Relaxed structures: P4/mmm MnIr(112) on Im-3m W(110)

2 cells of MnIr(112) on 6 of W(110), with [11-1] along [1-1-1]; the film is strained by +3.7% and +0.3% in the plane and −2.2% along its normal. The learned potential PET-MAD placed the film on the substrate, for up to three pairs of terminations. DFT then relaxed up to 6 Å on each side of the interface, with the rest of the substrate held and the rest of the film rigid, and the same atoms of each slab alone.

The interface (18 Ir, 18 Mn and 36 W atoms), relaxed in r2SCAN+rVV10:
72
Lattice="-5.4713 0 0 0 -7.7376 0 0 0 38.4" pbc="T T F"
W -4.559 -6.445 7.451
W -1.823 -6.445 7.451
W -5.47 -3.866 7.451
W -2.735 -3.866 7.451
W -3.647 -1.287 7.451
W -0.911 -1.287 7.451
W -5.47 -7.736 9.602
W -2.734 -7.736 9.602
W -3.646 -5.157 9.602
W -0.911 -5.157 9.602
W -4.558 -2.578 9.602
W -1.823 -2.578 9.602
W -4.559 -6.448 11.83
W -1.824 -6.448 11.83
W -2.736 -3.869 11.83
W 0 -3.869 11.83
W -3.647 -1.29 11.83
W -0.912 -1.29 11.83
W -3.645 -5.162 14.057
W -0.911 -5.162 14.05
W -4.564 -2.569 14.07
W -1.828 -2.568 14.064
W -2.735 -0.009 14.068
W 0 -0.007 14.069
W -4.552 -6.464 16.275
W -1.81 -6.47 16.289
W -2.732 -3.865 16.255
W -5.471 -3.847 16.255
W -3.664 -1.28 16.353
W -0.931 -1.279 16.36
W -3.585 -5.136 18.391
W -0.833 -5.144 18.396
W -5.435 -7.691 18.635
W -2.737 -7.689 18.607
W -4.663 -2.637 18.551
W -1.964 -2.642 18.55
Ir -1.238 -1.342 20.546
Ir -1.752 -5.3 20.643
Mn -4.497 -5.301 20.665
Mn -4.022 -1.315 20.654
Mn -2.733 -7.26 21.844
Mn -2.759 -3.284 21.782
Ir -0.013 -3.298 21.811
Ir -0.02 -7.192 21.88
Ir -3.954 -5.259 23.157
Mn -1.214 -5.242 23.212
Ir -4.016 -1.393 23.198
Mn -1.29 -1.397 23.193
Mn -5.276 -3.332 24.445
Mn -5.268 -7.181 24.473
Ir -2.543 -7.189 24.475
Ir -2.548 -3.323 24.47
Mn -3.809 -5.256 25.802
Ir -1.073 -5.256 25.802
Mn -3.809 -1.387 25.802
Ir -1.073 -1.387 25.802
Ir -5.082 -7.191 27.089
Mn -2.346 -7.191 27.089
Ir -5.082 -3.322 27.089
Mn -2.346 -3.322 27.089
Ir -3.618 -5.256 28.376
Mn -0.883 -5.256 28.376
Ir -3.618 -1.387 28.376
Mn -0.883 -1.387 28.376
Mn -4.891 -7.191 29.663
Ir -2.155 -7.191 29.663
Mn -4.891 -3.322 29.663
Ir -2.155 -3.322 29.663
Mn -3.428 -5.256 30.95
Ir -0.692 -5.256 30.95
Mn -3.428 -1.387 30.95
Ir -0.692 -1.387 30.95

The strained slab of P4/mmm MnIr(112) alone (18 Ir and 18 Mn atoms), relaxed in r2SCAN+rVV10:
36
Lattice="-5.4713 0 0 0 -7.7376 0 0 0 24" pbc="T T F"
Mn -4.189 -5.21 6.769
Mn -4.189 -1.341 6.769
Ir -1.438 -5.21 6.932
Ir -1.438 -1.341 6.932
Ir -0.016 -7.144 8.032
Ir -0.016 -3.276 8.032
Mn -2.752 -7.144 8.064
Mn -2.752 -3.276 8.064
Ir -3.996 -5.21 9.39
Mn -1.263 -5.21 9.402
Ir -3.996 -1.341 9.39
Mn -1.263 -1.341 9.402
Mn -5.269 -7.144 10.662
Ir -2.544 -7.144 10.7
Mn -5.269 -3.276 10.662
Ir -2.544 -3.276 10.7
Mn -3.81 -5.21 12
Ir -1.074 -5.21 12
Mn -3.81 -1.341 12
Ir -1.074 -1.341 12
Ir -5.082 -7.144 13.287
Mn -2.347 -7.144 13.287
Ir -5.082 -3.276 13.287
Mn -2.347 -3.276 13.287
Ir -3.619 -5.21 14.574
Mn -0.884 -5.21 14.574
Ir -3.619 -1.341 14.574
Mn -0.884 -1.341 14.574
Mn -4.892 -7.144 15.861
Ir -2.156 -7.144 15.861
Mn -4.892 -3.276 15.861
Ir -2.156 -3.276 15.861
Mn -3.429 -5.21 17.148
Ir -0.693 -5.21 17.148
Mn -3.429 -1.341 17.148
Ir -0.693 -1.341 17.148
